Relaxed structures from a DFT study of a C vacancy near the interface of SiO2 on the polar faces of 4H-SiC

They can include metastable forms and reference structures, such as a clean host or a free molecule. Learned potentials proposed many of the starting structures, and made any amorphous part.

A periodic cell (C90H8O63Si120, charge +1, net moment 1 μB), relaxed in r2SCAN:
281
Lattice="11.0972 0 0 -0.4268 11.089 0 -0.8096 0.6209 25.9901" pbc="T T T"
C 4.064 4.65 0.49
C 4.94 1.661 0.613
C 3.175 7.639 0.62
C 7.965 1.054 0.724
C 1.888 2.394 0.746
C 0.974 5.313 0.719
C 6.161 6.879 0.697
C 8.285 9.038 0.696
C 2.324 10.575 0.741
C 10.855 0.122 0.753
C 10.015 3.063 0.778
C 7.039 3.909 0.765
C 9.189 6.082 0.812
C 0.196 8.303 0.811
C 5.312 9.83 0.767
Si 3.629 2.915 1.207
Si 2.756 5.864 1.154
Si 6.601 2.193 1.322
Si 5.739 5.144 1.279
Si 7.858 7.336 1.345
Si 4.878 8.102 1.313
Si 1.913 8.836 1.333
Si 7.043 10.333 1.253
Si 4.044 11.071 1.309
Si 1.461 0.672 1.361
Si 0.607 3.589 1.37
Si 8.743 4.331 1.379
Si -0.219 6.596 1.431
Si 9.992 9.512 1.37
Si 9.637 1.375 1.482
C 3.622 2.916 3.144
C 2.751 5.854 3.118
C 1.473 0.674 3.248
C 6.602 2.172 3.217
C 5.727 5.128 3.187
C 7.875 7.333 3.236
C 4.879 8.091 3.221
C 7.041 10.32 3.182
C 4.054 11.094 3.185
C 9.605 1.394 3.321
C 0.62 3.615 3.254
C 8.739 4.369 3.256
C -0.214 6.583 3.288
C 1.927 8.822 3.251
C 10.014 9.528 3.26
Si 6.19 0.452 3.825
Si 3.185 1.202 3.819
Si 5.311 3.399 3.825
Si 2.339 4.132 3.808
Si 7.438 5.604 3.846
Si 4.442 6.351 3.811
Si 1.505 7.077 3.847
Si 6.589 8.585 3.833
Si 3.641 9.389 3.785
Si 0.212 1.899 3.91
Si 8.305 2.643 3.877
Si 10.448 4.85 3.885
Si 9.584 7.811 3.884
Si 0.634 10.034 3.88
Si 8.735 10.756 3.889
C 6.179 0.41 5.725
C 3.181 1.156 5.73
C 5.309 3.379 5.732
C 2.338 4.105 5.726
C 7.433 5.594 5.742
C 4.428 6.335 5.72
C 1.49 7.047 5.746
C 6.525 8.575 5.739
C 0.203 1.88 5.788
C 8.296 2.624 5.761
C 10.439 4.84 5.766
C 9.568 7.804 5.77
C 0.68 10.003 5.78
C 8.735 10.74 5.775
Si 4.054 11.06 6.342
Si 1.485 0.656 6.407
Si 9.579 1.386 6.386
Si 6.587 2.143 6.373
Si 3.616 2.888 6.383
Si 0.634 3.614 6.382
Si 8.723 4.354 6.372
Si 5.73 5.105 6.364
Si 2.75 5.814 6.391
Si -0.236 6.565 6.38
Si 7.84 7.321 6.371
Si 4.838 8.013 6.431
Si 10.023 9.513 6.408
Si 7.018 10.27 6.399
Si 1.904 8.717 6.466
C 8.723 4.346 8.248
C 5.719 5.1 8.244
C 7.852 7.324 8.242
C 4.023 10.975 8.239
C 1.478 0.656 8.291
C 9.573 1.38 8.257
C 6.576 2.112 8.251
C 3.608 2.868 8.277
C 0.639 3.614 8.259
C 2.752 5.824 8.286
C -0.221 6.569 8.252
C 4.873 8.047 8.295
C 1.898 8.772 8.322
C 10.01 9.523 8.287
C 7.009 10.269 8.285
Si 6.987 3.845 8.844
Si 9.153 6.1 8.838
Si 7.872 0.907 8.922
Si 4.878 1.636 8.925
Si 1.903 2.389 8.931
Si 10.033 3.095 8.858
Si 4.028 4.591 8.928
Si 1.043 5.33 8.924
Si 6.165 6.81 8.907
Si 0.177 8.282 8.927
Si 8.291 9.036 8.914
Si 5.31 9.768 8.93
Si 2.321 10.508 8.925
Si -0.669 11.256 8.918
Si 3.178 7.538 8.954
C 10.045 3.083 10.717
C 6.977 3.834 10.691
C 9.154 6.107 10.684
C 7.873 0.91 10.828
C 1.901 2.396 10.833
C 4.032 4.593 10.83
C 1.044 5.33 10.83
C 6.16 6.815 10.797
C 3.186 7.549 10.844
C 0.183 8.28 10.809
C 8.289 9.033 10.805
C 5.302 9.771 10.827
C 2.324 10.51 10.806
C -0.673 11.262 10.805
C 4.873 1.628 10.856
Si 8.725 4.341 11.117
Si 1.467 0.662 11.422
Si 5.765 5.076 11.406
Si -0.267 6.545 11.42
Si 7.877 7.287 11.408
Si 1.889 8.785 11.439
Si 10.005 9.532 11.416
Si 9.581 1.414 11.467
Si 6.599 2.148 11.458
Si 3.594 2.884 11.508
Si 0.596 3.608 11.472
Si 2.757 5.825 11.477
Si 4.896 8.046 11.483
Si 7.014 10.268 11.454
Si 4.016 10.983 11.491
C 8.732 4.326 12.84
C 1.471 0.664 13.275
C 5.809 5.067 13.282
C -0.293 6.52 13.318
C 7.894 7.259 13.301
C 1.871 8.784 13.309
C 10.009 9.547 13.282
C 7.014 10.268 13.339
C 9.578 1.44 13.441
C 6.611 2.163 13.388
C 0.559 3.612 13.421
C 2.777 5.844 13.377
C 4.914 8.043 13.419
C 4.014 10.967 13.408
C 3.578 2.905 13.467
Si 7.629 5.425 13.818
Si 8.347 2.866 13.897
Si 10.187 4.778 13.872
Si 4.549 6.285 13.942
Si 1.414 7.06 13.918
Si 9.589 7.804 13.872
Si 0.611 10.034 13.906
Si 8.722 10.767 13.947
Si 6.162 0.416 13.979
Si 3.158 1.133 13.974
Si 0.221 1.861 14.008
Si 5.341 3.398 13.977
Si 6.657 8.516 13.985
Si 2.24 4.18 14.061
Si 3.55 9.203 14.051
C 8.709 4.392 15.165
H 1.253 7.136 15.364
O 9.53 7.942 15.5
O 0.666 10.205 15.55
O 6.048 0.426 15.593
O 2.956 1.016 15.604
O 5.505 3.61 15.606
O 4.791 6.15 15.568
O 6.983 8.559 15.615
O 8.726 10.516 15.578
O 0.429 1.651 15.666
O 1.988 4.465 15.675
O 3.322 8.93 15.664
Si 1.531 0.537 16.241
Si 8.48 9.006 16.155
H 8.688 4.431 16.251
Si 5.183 4.898 16.539
H 10.402 1.753 17.11
Si 2.394 5.119 17.115
O 2.441 6.736 17.105
Si 3.079 8.233 17.129
Si 6.217 0.741 17.158
O 7.445 1.779 17.313
O 3.875 4.552 17.422
O 6.275 5.268 17.663
O 8.752 8.965 17.72
O 4.881 1.45 17.757
O 4.544 8.166 17.792
O 1.229 11.501 17.839
O 6.077 10.398 17.874
O 10.01 1.522 17.962
O 2.092 9.098 18.077
O 1.494 4.567 18.339
Si 8.6 2.154 18.383
O 8.725 3.777 18.508
Si 5.577 9.057 18.646
O 8.954 6.484 18.699
Si 8.391 7.986 18.953
Si 1.479 10.319 18.951
O 6.779 8.059 19.056
Si 4.558 2.208 19.159
O 2.995 2.595 19.298
Si 5.887 5.031 19.264
O 5.493 3.475 19.426
Si 8.707 5.076 19.48
O 0.059 10.012 19.646
Si 1.882 3.694 19.666
H 4.836 5.927 19.733
O 8.147 1.463 19.777
O 4.846 9.541 19.989
O 7.235 5.227 20.14
O 0.531 2.986 20.214
O 2.501 10.661 20.183
O 4.972 1.152 20.303
O 9.046 8.586 20.29
O 9.809 4.869 20.637
Si 4.056 10.754 20.679
Si 10.088 9.7 20.816
O 2.43 4.658 20.883
Si 8.666 1.175 21.273
Si -0.517 3.605 21.298
O 9.252 10.997 21.305
O 9.515 2.484 21.735
O 1.05 6.717 21.749
O -0.228 9.05 22.081
O 7.353 0.931 22.212
Si 1.644 5.264 22.17
O 4.521 10.657 22.232
O 0.404 4.236 22.502
Si 0.194 7.657 22.75
Si 5.624 11.525 23.059
O 9.965 6.817 23.2
O 2.526 5.54 23.505
O 5.224 1.581 23.816
O 1.139 7.931 24.049
O 8.827 4.482 24.101
O 4.109 3.722 24.193
O 9.774 2.052 24.317
O 5.088 6.005 24.309
O 3.94 8.195 24.267
O 6.685 8.258 24.276
O 2.395 10.131 24.326
O 8.714 10.389 24.327
O 6.162 10.668 24.313
O 0.001 11.25 24.322
O 2.621 1.602 24.352
Si 9.592 5.897 24.464
Si 3.681 5.196 24.586
Si 4.078 2.227 24.717
Si 5.326 7.529 24.811
Si 2.442 8.575 24.752
Si 7.322 9.684 24.827
Si 1.501 11.334 24.882
Si 9.635 11.641 24.874
Si 8.8 3.139 25.035
O 7.449 2.154 25.317
O -0.093 5.673 25.283
O 8.561 6.791 25.356
H 0.991 3.024 25.641
H 6.262 4.524 25.66
H -0.619 8.877 25.704
H 4.481 10.448 25.663

A periodic cell (C90H8O63Si120, charge +1, net moment 1 μB), relaxed in r2SCAN:
281
Lattice="11.0972 0 0 -0.4268 11.089 0 -0.8096 0.6209 25.9901" pbc="T T T"
C 4.049 4.623 0.501
C 4.917 1.62 0.647
C 3.155 7.613 0.606
C 7.948 1.034 0.728
C 1.875 2.375 0.749
C 0.956 5.292 0.712
C 6.141 6.855 0.694
C 8.258 9.02 0.69
C 2.302 10.549 0.739
C 10.838 0.104 0.75
C 9.999 3.044 0.775
C 7.015 3.88 0.775
C 9.163 6.056 0.8
C 0.151 8.275 0.761
C 5.289 9.807 0.775
Si 3.614 2.886 1.226
Si 2.74 5.84 1.15
Si 6.581 2.164 1.342
Si 5.722 5.122 1.286
Si 7.837 7.315 1.337
Si 4.857 8.077 1.309
Si 1.864 8.802 1.282
Si 7.021 10.316 1.254
Si 4.015 11.025 1.347
Si 1.447 0.654 1.359
Si 0.592 3.571 1.368
Si 8.722 4.308 1.378
Si -0.245 6.574 1.411
Si 9.964 9.492 1.352
Si 9.622 1.358 1.481
C 2.74 5.831 3.115
C 1.461 0.66 3.247
C 6.58 2.139 3.234
C 3.611 2.881 3.164
C 5.714 5.107 3.195
C 7.857 7.316 3.226
C 4.859 8.063 3.214
C 1.845 8.779 3.169
C 9.982 9.514 3.24
C 7.021 10.307 3.183
C 9.594 1.383 3.321
C 0.611 3.601 3.252
C 8.721 4.349 3.255
C -0.243 6.56 3.27
C 4.017 11.009 3.256
Si 5.301 3.381 3.837
Si 2.334 4.112 3.811
Si 7.427 5.59 3.846
Si 4.433 6.338 3.817
Si 1.474 7.05 3.814
Si 6.578 8.573 3.821
Si 3.528 9.263 3.776
Si 0.597 10.021 3.842
Si 6.162 0.416 3.855
Si 3.176 1.16 3.855
Si 0.204 1.889 3.908
Si 8.29 2.625 3.882
Si 10.434 4.833 3.877
Si 9.568 7.799 3.871
Si 8.718 10.748 3.884
C 5.313 3.394 5.743
C 2.354 4.112 5.729
C 7.441 5.601 5.741
C 4.439 6.398 5.729
C 1.502 7.064 5.717
C 6.585 8.589 5.726
C 0.644 10.029 5.744
C 6.189 0.418 5.752
C 3.208 1.119 5.764
C 0.214 1.893 5.787
C 8.303 2.632 5.766
C 10.448 4.848 5.76
C 9.583 7.809 5.758
C 8.741 10.757 5.77
Si 1.884 8.778 6.346
Si 1.492 0.665 6.406
Si 9.59 1.399 6.386
Si 6.595 2.155 6.386
Si 3.629 2.881 6.396
Si 0.646 3.627 6.38
Si 8.732 4.363 6.372
Si 5.734 5.132 6.369
Si 2.767 5.838 6.385
Si -0.223 6.575 6.365
Si 7.865 7.325 6.365
Si 4.926 8.104 6.429
Si 10.016 9.526 6.394
Si 7.04 10.289 6.404
Si 4.109 11.044 6.475
C 8.742 4.366 8.247
C 5.734 5.123 8.247
C -0.198 6.589 8.238
C 7.872 7.342 8.237
C 1.952 8.811 8.235
C 1.493 0.673 8.29
C 9.59 1.398 8.257
C 6.593 2.137 8.265
C 3.625 2.889 8.29
C 0.655 3.633 8.257
C 2.769 5.848 8.278
C 4.9 8.079 8.293
C 10.029 9.542 8.273
C 7.03 10.289 8.291
C 4.059 11.037 8.333
Si 7.006 3.869 8.848
Si 9.175 6.121 8.832
Si 7.89 0.929 8.928
Si 1.92 2.408 8.934
Si 10.05 3.114 8.858
Si 4.043 4.615 8.928
Si 1.063 5.35 8.916
Si 6.184 6.833 8.906
Si 3.203 7.566 8.927
Si 0.213 8.307 8.888
Si 8.313 9.053 8.912
Si 2.346 10.536 8.926
Si -0.652 11.275 8.915
Si 4.901 1.677 8.968
Si 5.335 9.797 8.958
C 10.062 3.104 10.716
C 6.997 3.859 10.696
C 9.176 6.129 10.678
C 7.891 0.932 10.835
C 1.92 2.417 10.835
C 4.049 4.619 10.831
C 1.064 5.35 10.822
C 6.18 6.838 10.796
C 3.205 7.577 10.825
C 0.216 8.306 10.779
C 8.312 9.054 10.803
C 5.327 9.793 10.846
C 2.341 10.53 10.807
C -0.655 11.283 10.802
C 4.894 1.664 10.886
Si 8.745 4.364 11.117
Si 1.484 0.684 11.422
Si 5.783 5.1 11.408
Si -0.242 6.57 11.405
Si 7.897 7.308 11.405
Si 1.911 8.808 11.432
Si 10.03 9.552 11.405
Si 9.6 1.435 11.468
Si 6.622 2.175 11.472
Si 3.611 2.912 11.519
Si 0.615 3.629 11.469
Si 2.775 5.851 11.469
Si 4.915 8.068 11.484
Si 7.039 10.289 11.461
Si 4.035 11.008 11.498
C 8.75 4.348 12.84
C 1.489 0.685 13.275
C 5.827 5.088 13.285
C -0.272 6.545 13.304
C 7.913 7.279 13.297
C 1.89 8.805 13.302
C 10.031 9.566 13.272
C 7.035 10.288 13.344
C 9.598 1.461 13.442
C 6.633 2.185 13.401
C 0.577 3.634 13.418
C 2.794 5.867 13.371
C 4.931 8.062 13.42
C 4.03 10.988 13.412
C 3.594 2.93 13.476
Si 7.649 5.447 13.818
Si 8.37 2.888 13.902
Si 10.208 4.803 13.866
Si 4.565 6.306 13.943
Si 1.432 7.082 13.911
Si 9.609 7.824 13.864
Si 0.631 10.054 13.9
Si 8.744 10.785 13.947
Si 6.181 0.435 13.983
Si 3.175 1.155 13.98
Si 0.239 1.883 14.008
Si 5.359 3.421 13.983
Si 6.675 8.535 13.983
Si 2.256 4.204 14.06
Si 3.567 9.223 14.05
C 8.734 4.419 15.165
H 1.266 7.156 15.357
O 9.552 7.957 15.493
O 0.681 10.222 15.544
O 6.058 0.434 15.595
O 2.968 1.034 15.609
O 5.521 3.632 15.612
O 4.799 6.168 15.57
O 7.002 8.572 15.613
O 8.751 10.527 15.577
O 0.442 1.67 15.666
O 1.995 4.489 15.672
O 3.33 8.945 15.662
Si 1.541 0.554 16.24
Si 8.501 9.017 16.152
H 8.716 4.46 16.252
Si 5.19 4.919 16.544
H 10.408 1.761 17.119
Si 2.399 5.135 17.116
O 2.443 6.752 17.106
Si 3.082 8.247 17.127
Si 6.224 0.749 17.16
O 7.451 1.788 17.313
O 3.88 4.569 17.422
O 6.278 5.287 17.672
O 8.765 8.965 17.718
O 4.888 1.455 17.758
O 4.547 8.178 17.79
O 1.228 11.512 17.839
O 6.087 10.405 17.874
O 10.012 1.522 17.969
O 2.092 9.111 18.073
O 1.498 4.578 18.338
Si 8.602 2.155 18.389
O 8.725 3.776 18.518
Si 5.582 9.066 18.643
O 8.953 6.482 18.699
Si 8.394 7.986 18.948
Si 1.476 10.328 18.949
O 6.782 8.065 19.051
Si 4.559 2.216 19.158
O 2.995 2.599 19.286
Si 5.887 5.041 19.27
O 5.492 3.485 19.424
Si 8.706 5.078 19.486
O 0.058 10.019 19.649
Si 1.881 3.697 19.66
H 4.836 5.936 19.743
O 8.143 1.454 19.777
O 4.849 9.553 19.984
O 7.236 5.232 20.147
O 0.527 2.988 20.203
O 2.5 10.669 20.179
O 4.969 1.162 20.305
O 9.046 8.584 20.286
O 9.808 4.87 20.643
Si 4.054 10.762 20.675
Si 10.086 9.697 20.816
O 2.431 4.647 20.885
Si 8.659 1.168 21.276
Si -0.52 3.599 21.294
O 9.246 10.99 21.311
O 9.512 2.478 21.728
O 1.044 6.697 21.749
O -0.233 9.035 22.077
O 7.346 0.928 22.217
Si 1.641 5.246 22.174
O 4.511 10.659 22.229
O 0.402 4.217 22.502
Si 0.182 7.638 22.745
Si 5.615 11.518 23.062
O 9.951 6.799 23.194
O 2.521 5.512 23.512
O 5.214 1.563 23.836
O 1.127 7.909 24.043
O 8.814 4.457 24.092
O 4.102 3.693 24.23
O 9.753 2.029 24.311
O 5.073 5.979 24.314
O 3.93 8.176 24.256
O 6.67 8.236 24.274
O 2.38 10.11 24.323
O 8.697 10.368 24.326
O 6.146 10.647 24.308
O -0.013 11.233 24.32
O 2.61 1.581 24.358
Si 9.576 5.873 24.455
Si 3.668 5.17 24.6
Si 4.065 2.194 24.743
Si 2.432 8.551 24.742
Si 5.311 7.506 24.808
Si 7.303 9.664 24.823
Si 1.488 11.314 24.882
Si 9.62 11.621 24.87
Si 8.783 3.119 25.033
O 7.431 2.136 25.323
O -0.108 5.653 25.275
O 8.534 6.757 25.344
H 0.989 3.011 25.642
H 6.234 4.488 25.67
H -0.704 8.841 25.657
H 4.448 10.443 25.672

A periodic cell (C90H8O63Si120, charge +2), relaxed in r2SCAN:
281
Lattice="11.0972 0 0 -0.4268 11.089 0 -0.8096 0.6209 25.9901" pbc="T T T"
C 4.059 4.631 0.496
C 4.93 1.632 0.642
C 3.17 7.621 0.614
C 7.961 1.039 0.722
C 1.884 2.38 0.747
C 0.969 5.298 0.711
C 6.158 6.859 0.693
C 8.277 9.024 0.691
C 2.317 10.557 0.748
C 10.85 0.109 0.751
C 10.011 3.048 0.775
C 7.031 3.886 0.768
C 9.184 6.064 0.802
C 0.183 8.286 0.8
C 5.305 9.814 0.774
Si 2.751 5.844 1.145
Si 3.623 2.897 1.214
Si 7.04 10.321 1.245
Si 6.596 2.172 1.331
Si 5.735 5.124 1.274
Si 7.856 7.319 1.333
Si 4.877 8.079 1.291
Si 1.899 8.816 1.305
Si 4.032 11.041 1.326
Si 1.453 0.661 1.357
Si 0.601 3.576 1.364
Si 8.738 4.314 1.372
Si -0.226 6.578 1.419
Si 9.981 9.5 1.358
Si 9.634 1.363 1.477
C 2.749 5.837 3.116
C 1.467 0.666 3.249
C 6.593 2.148 3.227
C 3.618 2.892 3.155
C 5.727 5.108 3.186
C 7.875 7.317 3.225
C 4.883 8.063 3.217
C 1.902 8.8 3.239
C 10.002 9.519 3.25
C 7.037 10.31 3.181
C 4.036 11.034 3.248
C 9.601 1.386 3.319
C 0.617 3.606 3.251
C 8.734 4.355 3.252
C -0.221 6.569 3.281
Si 3.61 9.3 3.714
Si 6.185 0.429 3.842
Si 3.174 1.183 3.837
Si 5.308 3.383 3.828
Si 2.336 4.118 3.808
Si 7.438 5.591 3.841
Si 4.443 6.324 3.803
Si 1.494 7.054 3.834
Si 6.605 8.574 3.816
Si 0.206 1.896 3.908
Si 8.3 2.631 3.877
Si 10.443 4.839 3.879
Si 9.582 7.802 3.874
Si 0.611 10.034 3.861
Si 8.73 10.752 3.884
C 6.168 0.402 5.742
C 3.177 1.156 5.747
C 5.309 3.382 5.736
C 2.341 4.119 5.726
C 7.439 5.595 5.737
C 4.438 6.351 5.714
C 1.506 7.072 5.736
C 6.576 8.578 5.722
C 0.2 1.894 5.787
C 8.295 2.627 5.761
C 10.444 4.848 5.761
C 9.581 7.809 5.762
C 0.638 10.034 5.761
C 8.728 10.754 5.77
Si 1.47 0.677 6.416
Si 9.579 1.397 6.39
Si 6.591 2.153 6.384
Si 3.616 2.905 6.395
Si 0.635 3.626 6.385
Si 8.728 4.358 6.373
Si 5.74 5.105 6.367
Si 2.758 5.828 6.395
Si -0.234 6.57 6.378
Si 7.868 7.314 6.369
Si 4.95 7.997 6.405
Si 1.804 8.763 6.433
Si 9.998 9.525 6.406
Si 7.028 10.28 6.408
Si 4.065 11.139 6.437
C 8.73 4.358 8.245
C 5.723 5.114 8.241
C -0.213 6.583 8.245
C 7.86 7.336 8.235
C 1.477 0.672 8.292
C 9.576 1.393 8.257
C 6.58 2.127 8.258
C 3.612 2.885 8.284
C 0.643 3.629 8.258
C 2.757 5.84 8.28
C 4.873 8.077 8.259
C 1.922 8.802 8.276
C 10.013 9.538 8.28
C 7.016 10.282 8.287
C 4.031 11.008 8.283
Si 6.996 3.861 8.85
Si 9.16 6.111 8.839
Si 7.878 0.923 8.931
Si 1.905 2.406 8.94
Si 10.038 3.108 8.863
Si 4.032 4.608 8.934
Si 1.048 5.343 8.926
Si 6.174 6.823 8.901
Si 3.185 7.554 8.937
Si 0.18 8.297 8.916
Si 8.297 9.047 8.919
Si 5.321 9.788 8.94
Si 2.321 10.534 8.934
Si -0.669 11.272 8.923
Si 4.887 1.671 8.957
C 10.049 3.097 10.718
C 6.983 3.851 10.693
C 9.16 6.122 10.68
C 7.877 0.925 10.831
C 1.906 2.412 10.835
C 4.036 4.61 10.829
C 1.05 5.345 10.826
C 6.162 6.835 10.786
C 3.192 7.57 10.825
C 0.196 8.298 10.794
C 8.296 9.048 10.802
C 5.309 9.786 10.828
C 2.327 10.526 10.806
C -0.669 11.278 10.805
C 4.878 1.65 10.87
Si 8.731 4.356 11.121
Si 1.469 0.679 11.428
Si 5.769 5.093 11.408
Si -0.259 6.561 11.417
Si 7.882 7.302 11.408
Si 1.896 8.802 11.439
Si 10.013 9.548 11.415
Si 9.586 1.43 11.475
Si 6.607 2.166 11.47
Si 3.597 2.903 11.52
Si 0.6 3.624 11.477
Si 2.762 5.843 11.475
Si 4.9 8.063 11.484
Si 7.022 10.283 11.46
Si 4.021 10.999 11.498
C 8.736 4.341 12.842
C 1.476 0.679 13.275
C 5.813 5.083 13.279
C -0.287 6.537 13.311
C 7.898 7.273 13.295
C 1.876 8.799 13.303
C 10.016 9.561 13.277
C 7.019 10.282 13.339
C 9.583 1.455 13.442
C 6.617 2.178 13.393
C 0.563 3.628 13.42
C 2.781 5.861 13.372
C 4.918 8.057 13.414
C 4.018 10.981 13.407
C 3.582 2.922 13.47
Si 7.634 5.44 13.819
Si 8.353 2.882 13.904
Si 10.193 4.795 13.873
Si 4.553 6.301 13.944
Si 1.419 7.076 13.917
Si 9.593 7.819 13.869
Si 0.617 10.049 13.906
Si 6.167 0.43 13.984
Si 3.162 1.148 13.979
Si 0.226 1.876 14.013
Si 5.346 3.415 13.981
Si 6.661 8.53 13.984
Si 8.728 10.78 13.951
Si 2.243 4.198 14.063
Si 3.554 9.217 14.053
C 8.715 4.411 15.167
H 1.255 7.152 15.362
O 9.534 7.952 15.495
O 0.671 10.218 15.546
O 6.048 0.435 15.593
O 2.96 1.028 15.606
O 5.511 3.629 15.606
O 4.796 6.165 15.566
O 6.987 8.568 15.611
O 8.733 10.523 15.577
O 0.435 1.666 15.666
O 1.985 4.483 15.672
O 3.323 8.937 15.661
Si 1.534 0.55 16.245
Si 8.484 9.014 16.157
H 8.694 4.451 16.253
Si 5.184 4.915 16.544
H 10.41 1.77 17.13
Si 2.392 5.131 17.118
O 2.437 6.747 17.1
Si 3.077 8.242 17.13
Si 6.222 0.743 17.161
O 7.448 1.782 17.311
O 3.873 4.564 17.417
O 6.275 5.283 17.668
O 8.756 8.965 17.72
O 4.885 1.445 17.763
O 4.543 8.174 17.791
O 1.226 11.511 17.841
O 6.086 10.396 17.866
O 10.009 1.52 17.973
O 2.088 9.11 18.071
O 1.493 4.573 18.339
Si 8.598 2.154 18.388
O 8.723 3.776 18.511
Si 5.581 9.06 18.643
O 8.954 6.483 18.698
Si 8.391 7.984 18.952
Si 1.476 10.326 18.951
O 6.779 8.059 19.053
Si 4.559 2.212 19.161
O 2.995 2.596 19.288
Si 5.887 5.038 19.268
O 5.493 3.481 19.419
Si 8.706 5.077 19.481
O 0.057 10.02 19.648
Si 1.881 3.692 19.661
H 4.834 5.931 19.74
O 8.139 1.459 19.779
O 4.852 9.553 19.984
O 7.236 5.23 20.144
O 0.529 2.984 20.209
O 2.5 10.665 20.182
O 4.967 1.162 20.314
O 9.046 8.584 20.29
O 9.808 4.869 20.639
Si 4.054 10.76 20.674
Si 10.085 9.701 20.814
O 2.431 4.647 20.884
Si 8.661 1.171 21.273
Si -0.521 3.6 21.292
O 9.247 10.993 21.313
O 9.511 2.48 21.735
O 1.057 6.709 21.751
O -0.229 9.045 22.079
O 7.351 0.927 22.222
Si 1.642 5.25 22.167
O 4.514 10.653 22.232
O 0.399 4.228 22.502
Si 0.191 7.649 22.739
Si 5.621 11.512 23.057
O 9.964 6.807 23.195
O 2.524 5.514 23.509
O 5.222 1.554 23.842
O 1.132 7.922 24.048
O 8.82 4.47 24.1
O 4.119 3.699 24.228
O 9.771 2.038 24.315
O 5.085 5.984 24.313
O 3.939 8.18 24.264
O 6.687 8.235 24.277
O 2.4 10.12 24.334
O 8.712 10.371 24.328
O 6.155 10.645 24.311
O -0.002 11.23 24.328
O 2.613 1.593 24.366
Si 9.593 5.882 24.453
Si 3.677 5.176 24.587
Si 4.075 2.2 24.733
Si 2.439 8.558 24.738
Si 5.325 7.51 24.8
Si 7.318 9.666 24.817
Si 1.499 11.32 24.881
Si 9.63 11.627 24.866
Si 8.795 3.125 25.028
O 7.445 2.139 25.32
O -0.094 5.652 25.278
O 8.568 6.78 25.352
H 0.992 3.013 25.641
H 6.251 4.494 25.662
H -0.635 8.86 25.694
H 4.467 10.448 25.669
